Relaxed point defects in Al2ZnGeN4 (Pmn21)

Each is one defect in a periodic cell, named by the atoms that it adds and removes. Nearby atoms may have rearranged, and its site needn't be the most stable one. Unless it was free, the lattice is the bulk crystal's, which may come from another functional.

Zn in place of one N atom (Al16Ge8N31Zn9, charge -3), loosely relaxed in r2SCAN:
64
Lattice="6.3178 5.4027 -5.0973 6.3178 -5.4027 -5.0973 -6.3178 5.4027 -5.0973" pbc="T T T"
N 6.317 4.603 -13.186
Al 4.718 3.719 -12.696
Al 7.917 3.719 -12.696
N 1.777 3.461 -10.99
N 6.318 1.169 -10.797
N 4.639 3.614 -10.828
N 7.996 3.614 -10.829
N 1.633 8.979 -10.843
N 3.174 0.865 -10.698
N 9.462 0.865 -10.698
N 3.114 6.249 -10.64
Al 1.595 1.8 -10.189
Al 4.726 1.84 -10.196
Al 7.909 1.84 -10.196
Zn 6.317 4.511 -10.176
Al 1.546 7.207 -10.153
Ge 3.1 4.445 -10.145
Zn 0 9.912 -10.127
N 3.179 -0.982 -8.303
N 9.457 -0.981 -8.303
N -1.591 1.727 -8.305
N 1.59 1.726 -8.304
N 4.826 1.85 -8.322
N 7.809 1.85 -8.321
N 3.303 4.336 -8.29
Zn 0.002 4.496 -8.333
N -1.54 7.456 -8.306
N 1.538 7.456 -8.306
N 6.318 -0.904 -8.099
N 6.318 4.53 -8.123
Al 4.73 -1.832 -7.73
Al 7.905 -1.832 -7.73
Ge 6.317 0.911 -7.719
Zn -3.062 6.282 -7.652
Zn 3.06 6.281 -7.653
Ge -0.001 6.497 -7.655
Zn 3.236 0.873 -7.582
Zn 9.399 0.874 -7.582
Ge -0.001 1.018 -7.632
Al -1.772 3.491 -7.594
Al 1.774 3.49 -7.593
Al 4.811 3.577 -7.612
Al 7.825 3.577 -7.612
N 4.541 -1.941 -5.892
N 6.317 1.129 -5.871
Zn 0.001 4.482 -5.827
N 6.317 -4.371 -5.734
N 0 1.06 -5.747
N -1.807 3.459 -5.682
N 1.808 3.459 -5.683
N 4.685 3.577 -5.745
N 3.204 0.846 -5.543
Zn 6.317 -0.939 -5.399
Al 4.722 -3.602 -5.093
Al -1.611 1.748 -5.052
Al 1.611 1.748 -5.052
Al 4.771 1.805 -5.056
Ge -3.196 4.477 -5.064
Ge 3.197 4.478 -5.064
Ge 3.216 -0.958 -5.048
N 3.016 -1.066 -3.193
N -1.49 1.783 -3.199
N 1.49 1.783 -3.199
Ge 0 0.917 -2.513

Zn in place of one N atom (Al16Ge8N31Zn9, charge +2, atomic moments summing to 0.6 μB), loosely relaxed in r2SCAN:
64
Lattice="6.3178 5.4027 -5.0973 6.3178 -5.4027 -5.0973 -6.3178 5.4027 -5.0973" pbc="T T T"
N 6.265 4.445 -13.212
Al 4.697 3.591 -12.707
Al 7.865 3.59 -12.722
Zn 3.182 6.33 -12.737
Al 1.578 1.827 -11.228
N 1.656 3.639 -10.944
N 6.292 1.051 -10.842
N 4.601 3.555 -10.833
N 7.982 3.552 -10.845
N 1.65 8.972 -10.838
N 9.478 0.892 -10.678
N 3.14 6.289 -10.701
N 3.069 0.914 -10.585
Al 4.718 1.819 -10.169
Al 7.89 1.798 -10.181
Zn -0.007 4.503 -10.175
Ge 3.141 4.5 -10.183
Zn 6.298 4.471 -10.213
Al 1.572 7.207 -10.183
Zn -0.01 9.912 -10.16
Zn 1.914 1.701 -8.823
N 3.14 -1.026 -8.283
N 9.488 -1.003 -8.324
N -1.436 1.833 -8.291
N 4.812 1.838 -8.281
N 7.807 1.843 -8.298
N 3.187 4.46 -8.299
N -1.491 7.247 -8.281
N 1.474 7.251 -8.304
N 6.264 -0.828 -8.164
N 6.303 4.482 -8.169
N 0.005 4.548 -8.121
Al 7.867 -1.629 -7.741
Al 4.742 -1.813 -7.636
Ge 0.021 0.846 -7.603
Ge 6.334 0.956 -7.617
Al -1.55 3.581 -7.625
Al 4.718 3.601 -7.633
Al 7.883 3.587 -7.62
Al 1.617 3.792 -7.556
Ge 0.001 6.359 -7.615
Zn 3.137 6.37 -7.62
Zn 3.466 0.71 -7.378
N 6.275 -4.394 -5.835
N 4.647 -1.841 -5.752
N -1.699 3.591 -5.752
N 4.639 3.562 -5.759
N -0.005 1.033 -5.703
N 6.305 1.039 -5.748
N 1.668 3.571 -5.697
N 3.155 0.862 -5.46
Al 4.751 -3.599 -5.078
Ge 3.147 -0.988 -5.056
Al -1.614 1.817 -5.129
Al 4.759 1.833 -5.057
Ge -3.194 4.462 -5.071
Zn -0.04 4.531 -5.102
Ge 3.187 4.5 -5.085
Al 1.564 1.81 -5.038
N -1.531 1.874 -3.256
N 3.163 -1.088 -3.187
N 1.466 1.85 -3.033
Zn 3.259 0.805 -2.7
Ge -0.157 0.851 -2.623

Zn in place of one N atom (Al16Ge8N31Zn9, charge +4, atomic moments summing to 0.6 μB), loosely relaxed in r2SCAN:
64
Lattice="6.3178 5.4027 -5.0973 6.3178 -5.4027 -5.0973 -6.3178 5.4027 -5.0973" pbc="T T T"
N 6.336 4.543 -13.238
Al 4.728 3.639 -12.728
Al 7.888 3.587 -12.723
Al 1.543 1.769 -11.176
N 6.323 1.024 -10.865
N 1.648 3.585 -10.908
N 4.632 3.573 -10.857
N 7.981 3.545 -10.85
N 1.648 8.98 -10.843
N 9.472 0.869 -10.696
N 3.137 6.285 -10.698
N 3.097 0.945 -10.566
Ge 3.14 4.496 -10.261
Al 4.79 1.819 -10.229
Al 7.893 1.793 -10.184
Zn 6.321 4.471 -10.213
Al 1.558 7.215 -10.198
Zn 2.516 2.112 -8.887
N 3.054 4.147 -8.364
N 3.152 -1.061 -8.291
N 9.486 -0.989 -8.302
N 4.762 1.807 -8.307
N 7.782 1.838 -8.304
N -1.421 1.864 -8.307
N 1.473 7.239 -8.315
N -1.486 7.294 -8.285
N 6.266 4.465 -8.182
N 6.265 -0.858 -8.143
N -0.055 4.572 -8.137
Al 7.869 -1.671 -7.722
Al 4.745 -1.852 -7.635
Ge -0.049 0.887 -7.57
Ge 6.32 0.927 -7.618
Zn 9.466 0.934 -7.646
Al -1.594 3.614 -7.615
Al 4.725 3.559 -7.613
Al 7.862 3.587 -7.623
Ge -0.021 6.383 -7.635
Zn 3.117 6.398 -7.611
Al 1.48 3.943 -7.411
Zn 3.457 0.592 -7.334
N 6.245 -4.423 -5.843
N 4.637 -1.852 -5.754
N 6.297 1.031 -5.757
N 4.628 3.557 -5.754
N 0.009 1.051 -5.716
N -1.711 3.596 -5.747
N 1.652 3.568 -5.641
N 3.152 0.856 -5.449
Al 4.747 -3.607 -5.105
Zn 6.296 -0.907 -5.094
Al -1.627 1.831 -5.129
Al 4.756 1.828 -5.062
Ge -3.204 4.473 -5.064
Zn -0.076 4.53 -5.055
Ge 3.192 4.493 -5.06
Zn 6.308 4.503 -5.091
Ge 3.142 -0.999 -5.044
Al 1.576 1.803 -5.004
N -1.551 1.816 -3.26
N 3.133 -1.07 -3.179
N 1.456 1.827 -3.023
Zn 3.255 0.836 -2.718
Ge -0.159 0.827 -2.616

Zn in place of one N atom (Al16Ge8N31Zn9, charge -2, atomic moments summing to 0.6 μB), loosely relaxed in r2SCAN:
64
Lattice="6.3178 5.4027 -5.0973 6.3178 -5.4027 -5.0973 -6.3178 5.4027 -5.0973" pbc="T T T"
N 6.318 4.572 -13.196
Al 4.713 3.703 -12.701
Al 7.923 3.703 -12.702
N 1.759 3.476 -10.976
N 1.646 8.987 -10.851
N 6.318 1.181 -10.792
N 4.637 3.613 -10.83
N 7.998 3.613 -10.83
N 3.176 0.869 -10.701
N 9.459 0.869 -10.701
N 3.12 6.254 -10.643
Al 1.593 1.797 -10.198
Al 4.72 1.846 -10.188
Al 7.915 1.846 -10.188
Ge 3.105 4.449 -10.16
Zn 6.318 4.509 -10.181
Al 1.551 7.219 -10.17
Zn 0 9.907 -10.141
N 3.181 -0.991 -8.306
N 9.454 -0.99 -8.304
N -1.576 1.708 -8.312
N 1.576 1.708 -8.311
N 4.817 1.863 -8.318
N 7.817 1.863 -8.318
N 3.221 4.338 -8.29
Zn 0.001 4.507 -8.333
N -1.541 7.431 -8.311
N 1.54 7.431 -8.311
N 6.318 -0.885 -8.12
N 6.317 4.531 -8.131
Al 4.739 -1.824 -7.726
Al 7.896 -1.823 -7.725
Ge 6.317 0.931 -7.719
Zn 3.238 0.864 -7.588
Zn 9.397 0.865 -7.588
Ge 0 0.974 -7.634
Al -1.75 3.416 -7.561
Al 1.75 3.416 -7.558
Al 4.783 3.596 -7.623
Al 7.852 3.596 -7.623
Zn -3.082 6.296 -7.649
Zn 3.082 6.296 -7.649
Ge 0 6.531 -7.638
N 4.557 -1.927 -5.88
N 6.317 1.132 -5.87
N 0 1.054 -5.752
N 4.672 3.584 -5.754
N 6.318 -4.374 -5.737
N -1.785 3.471 -5.68
N 1.786 3.47 -5.679
Zn 0.001 4.506 -5.736
N 3.198 0.851 -5.546
Zn 6.316 -0.924 -5.41
Al 4.725 -3.606 -5.101
Ge 3.212 -0.954 -5.063
Al 4.766 1.816 -5.073
Ge -3.192 4.485 -5.066
Ge 3.192 4.484 -5.064
Al -1.604 1.747 -5.048
Al 1.604 1.747 -5.047
N 3.095 -1.064 -3.193
N -1.489 1.789 -3.195
N 1.488 1.789 -3.195
Ge 0 0.918 -2.513

Zn in place of one Al atom (Al15Ge8N32Zn9, charge -1), relaxed in r2SCAN:
64
Lattice="6.3178 5.4027 -5.0973 6.3178 -5.4027 -5.0973 -6.3178 5.4027 -5.0973" pbc="T T T"
N 6.317 4.528 -13.238
Al 7.897 3.605 -12.757
Al 4.741 3.602 -12.748
Zn 3.165 6.303 -12.743
N 6.335 1.046 -10.871
N 4.639 3.556 -10.866
N 7.998 3.559 -10.871
N 1.658 3.677 -10.906
N 1.681 8.96 -10.865
N 3.265 0.815 -10.741
N 9.464 0.877 -10.694
N 3.169 6.292 -10.691
Zn 1.587 1.802 -10.19
Al 4.739 1.794 -10.205
Al 7.904 1.807 -10.199
Ge 3.147 4.477 -10.204
Zn 6.314 4.488 -10.2
Al 1.587 7.207 -10.205
N 3.163 -1.043 -8.323
N 9.484 -1.031 -8.325
N -1.48 1.84 -8.319
N 4.836 1.845 -8.319
N 7.805 1.842 -8.315
N 3.159 4.373 -8.32
N 1.486 7.249 -8.321
N -1.479 7.253 -8.323
N 6.31 -0.866 -8.159
N 1.499 1.842 -8.186
N 6.321 4.518 -8.157
N 0 4.536 -8.141
Al 4.743 -1.803 -7.655
Al 7.894 -1.795 -7.655
Zn 3.161 0.896 -7.655
Al -1.571 3.595 -7.652
Al 4.739 3.602 -7.656
Zn 3.163 6.307 -7.653
Ge 0.009 0.933 -7.631
Ge 6.316 0.933 -7.645
Al 1.58 3.601 -7.64
Al 7.896 3.601 -7.649
Ge 0 6.339 -7.647
N 6.225 -4.427 -5.802
N 4.644 -1.842 -5.77
N 6.315 1.053 -5.772
N -1.656 3.536 -5.774
N 1.673 3.572 -5.752
N 4.633 3.551 -5.774
N -0.007 1.013 -5.748
N 3.164 0.868 -5.584
Al 4.735 -3.606 -5.108
Ge 3.163 -0.933 -5.097
Zn 6.322 -0.897 -5.102
Al -1.575 1.796 -5.099
Al 1.578 1.801 -5.111
Al 4.734 1.804 -5.104
Ge -3.138 4.468 -5.109
Zn -0.004 4.51 -5.11
Ge 3.162 4.476 -5.099
Zn 6.321 4.51 -5.106
N 3.161 -1.048 -3.226
N -1.488 1.848 -3.225
N 1.481 1.845 -3.223
Ge -0.006 0.925 -2.543
Zn 3.155 0.901 -2.547

Zn in place of one Ge atom (Al16Ge7N32Zn9, charge -2), relaxed in r2SCAN:
64
Lattice="6.3178 5.4027 -5.0973 6.3178 -5.4027 -5.0973 -6.3178 5.4027 -5.0973" pbc="T T T"
N 6.318 4.4 -13.272
Al 4.766 3.598 -12.759
Al 7.87 3.598 -12.759
Zn 3.208 6.321 -12.758
N 6.319 1.038 -10.865
N 4.632 3.544 -10.864
N 8.004 3.544 -10.864
N 1.674 3.577 -10.875
N 1.682 8.953 -10.873
N 3.164 0.864 -10.702
N 9.473 0.863 -10.702
N 3.158 6.277 -10.691
Al 1.582 1.81 -10.175
Al 4.73 1.798 -10.196
Al 7.907 1.798 -10.195
Zn 0 4.494 -10.189
Ge 3.162 4.475 -10.19
Zn 6.318 4.526 -10.23
Al 1.589 7.203 -10.197
Zn 0.001 9.918 -10.151
N -1.579 1.911 -8.361
N 1.58 1.91 -8.361
N 3.156 -1.041 -8.317
N 9.48 -1.041 -8.318
N 4.841 1.842 -8.315
N 7.795 1.842 -8.315
N 3.177 4.396 -8.313
N -1.5 7.219 -8.317
N 1.5 7.219 -8.317
N 6.318 -0.868 -8.147
N 0.001 4.534 -8.138
N 6.318 4.523 -8.131
Al 4.735 -1.794 -7.651
Al 7.902 -1.793 -7.651
Zn 3.11 0.918 -7.661
Al -1.587 3.579 -7.662
Al 1.588 3.579 -7.662
Al 4.742 3.602 -7.653
Al 7.894 3.602 -7.653
Zn 0 0.92 -7.632
Ge 6.319 0.935 -7.644
Ge 0 6.334 -7.649
Zn 3.168 6.307 -7.645
N 6.318 -4.36 -5.781
N 4.644 -1.826 -5.778
N 6.318 1.038 -5.766
N -1.675 3.562 -5.764
N 1.676 3.562 -5.764
N 4.638 3.55 -5.775
N 3.161 0.873 -5.593
N 0.001 1.024 -5.625
Al 4.737 -3.593 -5.077
Ge 3.156 -0.929 -5.092
Al -1.556 1.791 -5.101
Al 1.558 1.791 -5.101
Al 4.729 1.801 -5.1
Ge -3.16 4.468 -5.095
Zn 0.001 4.491 -5.114
Ge 3.162 4.468 -5.095
N 3.142 -1.007 -3.215
N -1.496 1.86 -3.2
N 1.497 1.861 -3.199
Ge 0.001 0.938 -2.561
Zn 3.151 0.904 -2.547

Zn in place of one Ge atom (Al16Ge7N32Zn9, charge -1, atomic moments summing to 0.8 μB), relaxed in r2SCAN:
64
Lattice="6.3178 5.4027 -5.0973 6.3178 -5.4027 -5.0973 -6.3178 5.4027 -5.0973" pbc="T T T"
N 6.318 4.404 -13.276
Al 4.764 3.589 -12.758
Al 7.872 3.589 -12.758
Zn 3.217 6.307 -12.75
N 6.318 1.038 -10.865
N 4.635 3.545 -10.865
N 8.001 3.545 -10.865
N 1.673 3.581 -10.875
N 1.683 8.953 -10.872
N 3.158 0.868 -10.692
N 9.479 0.868 -10.691
N 3.166 6.278 -10.697
Al 1.573 1.814 -10.216
Al 4.731 1.799 -10.202
Al 7.905 1.8 -10.202
Zn 0 4.504 -10.192
Ge 3.166 4.475 -10.196
Zn 6.318 4.521 -10.225
Al 1.59 7.204 -10.199
Zn 0.001 9.906 -10.161
N -1.531 1.919 -8.367
N 1.532 1.92 -8.367
N 3.152 -1.033 -8.314
N 9.484 -1.033 -8.314
N 4.826 1.836 -8.312
N 7.81 1.836 -8.312
N 3.169 4.379 -8.317
N -1.504 7.216 -8.318
N 1.504 7.217 -8.317
N 6.318 -0.869 -8.147
N 0.001 4.544 -8.141
N 6.318 4.519 -8.135
Al 4.735 -1.792 -7.651
Al 7.902 -1.792 -7.651
Zn 3.101 0.905 -7.652
Zn 0.001 0.875 -7.602
Ge 6.318 0.927 -7.638
Al -1.573 3.616 -7.645
Al 1.574 3.615 -7.645
Al 4.743 3.603 -7.65
Al 7.894 3.603 -7.649
Ge 0 6.344 -7.649
Zn 3.166 6.301 -7.644
N 6.318 -4.369 -5.785
N 4.645 -1.822 -5.777
N 6.318 1.041 -5.766
N -1.675 3.564 -5.759
N 1.676 3.565 -5.759
N 4.636 3.551 -5.775
N 3.153 0.876 -5.6
N 0.001 1.026 -5.634
Al 4.746 -3.589 -5.119
Ge 3.153 -0.928 -5.099
Al -1.557 1.796 -5.09
Al 1.558 1.796 -5.09
Al 4.728 1.801 -5.102
Ge -3.165 4.468 -5.092
Zn 0.001 4.499 -5.106
Ge 3.166 4.468 -5.092
N 3.15 -1.025 -3.219
N -1.498 1.857 -3.194
N 1.498 1.857 -3.194
Ge 0.001 0.932 -2.567
Zn 3.152 0.898 -2.547

Al in place of one N atom (Al17Ge8N31Zn8, charge +2), loosely relaxed in r2SCAN:
64
Lattice="6.3178 5.4027 -5.0973 6.3178 -5.4027 -5.0973 -6.3178 5.4027 -5.0973" pbc="T T T"
N 6.206 4.366 -13.207
Al 4.664 3.547 -12.689
Al 7.834 3.596 -12.715
Zn 3.182 6.323 -12.736
Al 1.574 1.835 -11.294
N 1.657 3.627 -10.937
N 6.286 1.048 -10.839
N 4.589 3.545 -10.821
N 7.973 3.554 -10.842
N 1.647 8.976 -10.834
N 9.475 0.891 -10.681
N 3.141 6.289 -10.703
N 2.99 0.953 -10.456
Al 7.888 1.796 -10.179
Zn -0.004 4.495 -10.161
Ge 3.142 4.504 -10.172
Zn 6.286 4.486 -10.228
Al 1.58 7.206 -10.175
Al 4.726 1.824 -10.149
Zn -0.021 9.907 -10.149
Al 1.934 1.477 -8.831
N 9.482 -1.013 -8.324
N 3.095 -0.92 -8.258
N -1.479 1.835 -8.302
N 4.892 1.864 -8.278
N 7.831 1.851 -8.298
N 3.224 4.495 -8.297
N -1.487 7.209 -8.257
N 1.479 7.256 -8.3
N 6.257 -0.813 -8.162
N 6.317 4.506 -8.176
N 0.052 4.507 -8.112
Al 7.857 -1.61 -7.747
Ge -0.021 0.791 -7.69
Al 4.719 -1.767 -7.638
Ge 6.37 0.965 -7.608
Al -1.533 3.574 -7.627
Al 4.74 3.618 -7.637
Al 7.888 3.592 -7.621
Al 1.697 3.697 -7.581
Ge 0.023 6.326 -7.609
Zn 3.136 6.376 -7.62
Zn 3.53 0.859 -7.297
N 6.278 -4.383 -5.838
N 4.644 -1.835 -5.759
N -0.009 1.037 -5.756
N 4.641 3.556 -5.761
N 6.316 1.034 -5.736
N -1.703 3.614 -5.747
N 1.673 3.578 -5.697
N 3.163 0.866 -5.4
Al 4.739 -3.594 -5.083
Ge 3.143 -0.999 -5.058
Al -1.61 1.822 -5.15
Al 1.548 1.818 -5.07
Ge -3.203 4.463 -5.065
Zn -0.022 4.53 -5.105
Ge 3.187 4.498 -5.085
Al 4.784 1.84 -5.031
N -1.545 1.918 -3.271
N 3.171 -1.1 -3.185
N 1.455 1.861 -3.046
Zn 3.229 0.802 -2.829
Ge -0.186 0.87 -2.636

Al in place of one N atom (Al17Ge8N31Zn8, charge +4), loosely relaxed in r2SCAN:
64
Lattice="6.3178 5.4027 -5.0973 6.3178 -5.4027 -5.0973 -6.3178 5.4027 -5.0973" pbc="T T T"
N 6.353 4.586 -13.231
Zn 3.179 6.348 -12.752
Al 7.866 3.595 -12.727
Al 4.76 3.688 -12.735
Al 1.533 1.751 -11.212
N 6.337 1.009 -10.868
N 7.976 3.538 -10.85
N 1.65 3.557 -10.888
N 4.639 3.58 -10.862
N 1.647 8.992 -10.839
N 9.472 0.873 -10.685
N 3.129 6.281 -10.694
N 3.067 0.998 -10.471
Al 4.822 1.826 -10.276
Ge 3.141 4.496 -10.274
Al 7.891 1.793 -10.172
Zn 6.321 4.516 -10.245
Al 1.558 7.218 -10.204
Zn -0.014 9.916 -10.165
Al 2.672 2.103 -8.902
N 3.015 3.979 -8.411
N 3.154 -1.082 -8.28
N 9.486 -0.989 -8.297
N 4.683 1.788 -8.316
N 7.752 1.836 -8.295
N -1.408 1.863 -8.294
N 1.47 7.238 -8.32
N -1.472 7.318 -8.274
N 6.248 4.452 -8.197
N 6.264 -0.863 -8.135
N -0.064 4.571 -8.137
Al 7.873 -1.669 -7.712
Al 4.749 -1.86 -7.634
Ge 6.292 0.919 -7.618
Ge 0.131 0.995 -7.64
Al -1.601 3.6 -7.613
Al 4.716 3.555 -7.609
Al 7.845 3.586 -7.617
Ge -0.018 6.377 -7.64
Zn 3.114 6.486 -7.569
Al 1.449 3.881 -7.415
Zn 3.385 0.538 -7.267
N 6.235 -4.429 -5.856
N 4.635 -1.857 -5.753
N 6.288 1.034 -5.76
N 4.623 3.561 -5.756
N 0.019 1.072 -5.741
N -1.719 3.61 -5.742
N 1.65 3.573 -5.635
N 3.154 0.852 -5.393
Al -1.612 1.821 -5.156
Al 4.758 -3.607 -5.076
Zn 6.294 -0.914 -5.089
Al 4.761 1.84 -5.053
Ge 3.185 4.495 -5.055
Ge 3.137 -1.024 -5.03
Al 1.558 1.808 -5.004
Ge -3.206 4.482 -5.049
Zn -0.076 4.519 -5.048
N -1.558 1.815 -3.276
N 3.122 -1.079 -3.167
N 1.449 1.821 -3.012
Zn 3.254 0.849 -2.831
Ge -0.181 0.814 -2.624

Al in place of one N atom (Al17Ge8N31Zn8, charge +6), loosely relaxed in r2SCAN:
64
Lattice="6.3178 5.4027 -5.0973 6.3178 -5.4027 -5.0973 -6.3178 5.4027 -5.0973" pbc="T T T"
N 6.28 4.501 -13.212
Al 4.68 3.571 -12.72
Al 7.871 3.59 -12.713
Al 1.534 1.698 -11.196
N 6.434 0.95 -10.921
N 1.718 3.5 -10.788
N 4.589 3.526 -10.811
N 7.973 3.535 -10.848
N 1.64 9.021 -10.84
N 9.489 0.845 -10.672
N 3.131 6.365 -10.737
N 3.12 0.977 -10.523
Al 4.946 1.73 -10.351
Ge 3.153 4.626 -10.3
Al 7.927 1.789 -10.181
Zn 6.324 4.429 -10.167
Al 1.531 7.26 -10.216
Al 3.037 2.434 -9.278
N 4.696 1.84 -8.375
N 3.056 4.094 -8.383
N 3.127 -1.035 -8.275
N 9.463 -1 -8.267
N -1.433 1.868 -8.297
N 7.731 1.858 -8.312
N -1.499 7.248 -8.27
N 1.481 7.248 -8.34
N -0.037 4.546 -8.16
N 6.256 4.475 -8.169
N 6.265 -0.859 -8.115
Al 7.857 -1.695 -7.683
Zn 9.401 0.951 -7.691
Ge 0.006 6.356 -7.693
Al 4.728 -1.83 -7.612
Ge 6.296 0.927 -7.621
Al -1.589 3.627 -7.606
Al 4.75 3.583 -7.561
Al 7.856 3.604 -7.62
Zn 3.114 6.488 -7.556
Ge -0.303 0.753 -7.461
Zn 3.404 0.628 -7.356
Al 1.503 4.03 -7.381
N 6.237 -4.442 -5.828
N 6.285 1.026 -5.765
N 4.637 -1.863 -5.742
N -0.032 1.036 -5.684
N 4.623 3.538 -5.723
N -1.708 3.635 -5.736
N 1.656 3.537 -5.65
N 3.131 0.846 -5.464
Al 4.756 -3.613 -5.096
Ge 3.139 -1.01 -5.051
Zn 6.298 -0.931 -5.095
Al 4.738 1.803 -5.059
Al -1.638 1.892 -5.094
Zn 6.288 4.499 -5.074
Al 1.564 1.786 -5.003
Ge -3.208 4.486 -5.042
Zn -0.048 4.488 -5.031
Ge 3.185 4.469 -5.034
N 3.132 -1.089 -3.186
N -1.566 1.839 -3.241
N 1.444 1.816 -3.001
Zn 3.234 0.804 -2.768
Ge -0.188 0.832 -2.604

Al in place of one N atom (Al17Ge8N31Zn8, charge -2), loosely relaxed in r2SCAN:
64
Lattice="6.3178 5.4027 -5.0973 6.3178 -5.4027 -5.0973 -6.3178 5.4027 -5.0973" pbc="T T T"
N 6.318 4.57 -13.202
Al 4.722 3.686 -12.709
Al 7.912 3.686 -12.709
N 1.77 3.45 -11.006
N 1.642 8.955 -10.855
N 6.318 1.121 -10.787
N 4.641 3.586 -10.841
N 7.994 3.586 -10.841
N 3.171 0.847 -10.709
N 9.464 0.847 -10.708
N 3.115 6.229 -10.651
Al 1.595 1.78 -10.201
Al 4.717 1.821 -10.205
Al 7.918 1.821 -10.205
Ge 3.111 4.424 -10.161
Zn 6.317 4.486 -10.182
Al 1.547 7.188 -10.165
Zn 0 9.885 -10.143
Al 0.001 4.468 -8.429
N 3.168 -1.005 -8.312
N 9.466 -1.004 -8.311
N -1.579 1.716 -8.31
N 1.577 1.716 -8.31
N 4.817 1.833 -8.336
N 7.817 1.833 -8.335
N 3.293 4.322 -8.299
N -1.533 7.413 -8.309
N 1.532 7.412 -8.308
N 6.317 -0.916 -8.185
N 6.318 4.511 -8.132
Al 4.718 -1.859 -7.751
Al 7.918 -1.859 -7.751
Ge 6.317 0.914 -7.749
Zn -3.075 6.266 -7.661
Zn 3.074 6.266 -7.661
Zn 3.229 0.85 -7.596
Zn 9.405 0.851 -7.595
Ge -0.001 0.975 -7.64
Al 4.808 3.562 -7.626
Al 7.827 3.563 -7.626
Ge -0.001 6.486 -7.616
Al -1.809 3.448 -7.544
Al 1.81 3.449 -7.543
N 4.548 -1.952 -5.908
N 6.317 1.115 -5.902
N -0.001 1.034 -5.758
N 4.675 3.552 -5.758
N 6.317 -4.393 -5.738
N -1.783 3.454 -5.658
N 1.783 3.454 -5.659
N 3.203 0.827 -5.554
Zn 6.318 -0.94 -5.533
Zn 0 4.463 -5.469
Al 4.722 -3.623 -5.103
Ge 3.206 -0.979 -5.063
Al -1.609 1.717 -5.056
Al 1.608 1.717 -5.057
Al 4.77 1.786 -5.068
Ge -3.206 4.464 -5.068
Ge 3.206 4.465 -5.067
N 3.025 -1.081 -3.203
N -1.488 1.761 -3.206
N 1.487 1.761 -3.207
Ge 0 0.895 -2.516

Al in place of one N atom (Al17Ge8N31Zn8, charge -4), loosely relaxed in r2SCAN:
64
Lattice="6.3178 5.4027 -5.0973 6.3178 -5.4027 -5.0973 -6.3178 5.4027 -5.0973" pbc="T T T"
N 6.317 4.452 -13.456
Al 4.781 3.612 -12.759
Al 7.853 3.612 -12.759
Zn 3.298 6.361 -12.692
N 4.548 3.402 -10.906
N 8.087 3.402 -10.905
N 6.318 0.998 -10.814
N 1.672 3.671 -10.849
N 1.701 8.919 -10.841
N 3.107 0.878 -10.716
N 9.527 0.877 -10.716
N 3.016 6.287 -10.676
Al 1.545 1.867 -10.328
Al 4.68 1.715 -10.186
Al 7.955 1.715 -10.186
Zn 0 4.537 -10.18
Ge 3.212 4.499 -10.184
Al 1.519 7.207 -10.152
Zn 6.318 4.042 -9.994
N -1.508 1.933 -8.472
N 1.506 1.933 -8.472
N 3.071 -0.917 -8.287
N 9.563 -0.918 -8.287
N 4.75 1.719 -8.321
N 7.885 1.719 -8.32
N 3.184 4.362 -8.309
N -1.452 7.228 -8.288
N 1.45 7.228 -8.289
N 6.317 -0.853 -8.13
N 0 4.537 -8.118
N 6.318 4.03 -8.018
Ge -0.001 0.938 -7.797
Ge 6.318 0.959 -7.657
Al -1.585 3.595 -7.659
Al 1.584 3.595 -7.658
Al 4.67 -1.668 -7.611
Al 7.964 -1.669 -7.611
Zn 3.019 0.959 -7.595
Al 4.694 3.471 -7.616
Al 7.941 3.471 -7.616
Zn -3.141 6.291 -7.629
Ge -0.001 6.326 -7.591
Zn 3.138 6.291 -7.629
N 6.317 -4.32 -5.835
N 4.645 -1.73 -5.752
N 6.317 1.061 -5.782
N -1.763 3.677 -5.783
N 1.762 3.676 -5.782
N 4.616 3.517 -5.744
Al -0.002 0.743 -5.557
N 3.302 0.884 -5.579
Zn 6.318 4.562 -5.306
Al 4.771 -3.535 -5.231
Ge 3.105 -0.903 -5.087
Al 4.797 1.805 -5.054
Zn 0 4.37 -5.082
Ge -3.235 4.53 -5.06
Ge 3.234 4.53 -5.06
Al -1.834 1.96 -4.98
Al 1.833 1.96 -4.981
N 3.132 -1.04 -3.212
N -1.81 2.087 -3.153
N 1.807 2.086 -3.153
Ge -0.002 0.953 -2.937

Al in place of one N atom (Al17Ge8N31Zn8, charge +3, atomic moments summing to 0.6 μB), loosely relaxed in r2SCAN:
64
Lattice="6.3178 5.4027 -5.0973 6.3178 -5.4027 -5.0973 -6.3178 5.4027 -5.0973" pbc="T T T"
N 6.356 4.638 -13.22
Al 4.765 3.713 -12.761
Al 7.846 3.592 -12.73
Al 1.542 1.8 -11.135
N 6.374 0.994 -10.9
N 1.634 3.615 -10.935
N 4.636 3.604 -10.894
N 7.976 3.539 -10.843
N 1.646 9.004 -10.831
N 9.474 0.863 -10.712
N 3.127 6.278 -10.677
N 3.109 1.015 -10.488
Al 4.886 1.855 -10.34
Ge 3.126 4.485 -10.265
Al 7.906 1.784 -10.174
Zn 6.315 4.527 -10.24
Al 1.555 7.222 -10.216
Zn -0.013 9.93 -10.149
Al 2.938 2.021 -8.81
N 4.834 1.864 -8.41
N 3.019 3.949 -8.415
N 3.148 -1.108 -8.272
N 9.479 -1.002 -8.337
N 7.772 1.833 -8.294
N -1.514 1.856 -8.29
N 1.468 7.24 -8.336
N -1.447 7.322 -8.271
N 6.256 -0.859 -8.155
N 6.27 4.488 -8.186
N -0.078 4.544 -8.149
Al 7.868 -1.659 -7.727
Ge 0.007 6.34 -7.664
Al 4.739 -1.84 -7.623
Ge 6.283 0.929 -7.647
Zn 9.471 0.922 -7.644
Ge 0.103 1.096 -7.644
Al -1.626 3.59 -7.607
Al 4.751 3.575 -7.622
Al 7.843 3.584 -7.61
Zn 3.104 6.453 -7.595
Al 1.385 3.643 -7.492
Zn 3.102 0.507 -7.192
N 6.245 -4.409 -5.827
N 6.283 1.042 -5.779
N 4.631 3.559 -5.767
N 4.627 -1.861 -5.742
N 0.001 1.069 -5.711
N 1.641 3.545 -5.667
N -1.724 3.605 -5.733
N 3.151 0.838 -5.312
Al 4.738 -3.614 -5.066
Zn 6.285 -0.906 -5.099
Al -1.618 1.818 -5.13
Al 4.759 1.834 -5.058
Zn -0.061 4.51 -5.075
Ge 3.163 4.48 -5.099
Ge 3.141 -1.032 -4.995
Al 1.545 1.802 -4.978
Ge -3.2 4.494 -5.036
N -1.556 1.824 -3.25
N 3.11 -1.063 -3.137
N 1.453 1.84 -2.992
Zn 3.256 0.873 -2.793
Ge -0.158 0.845 -2.6
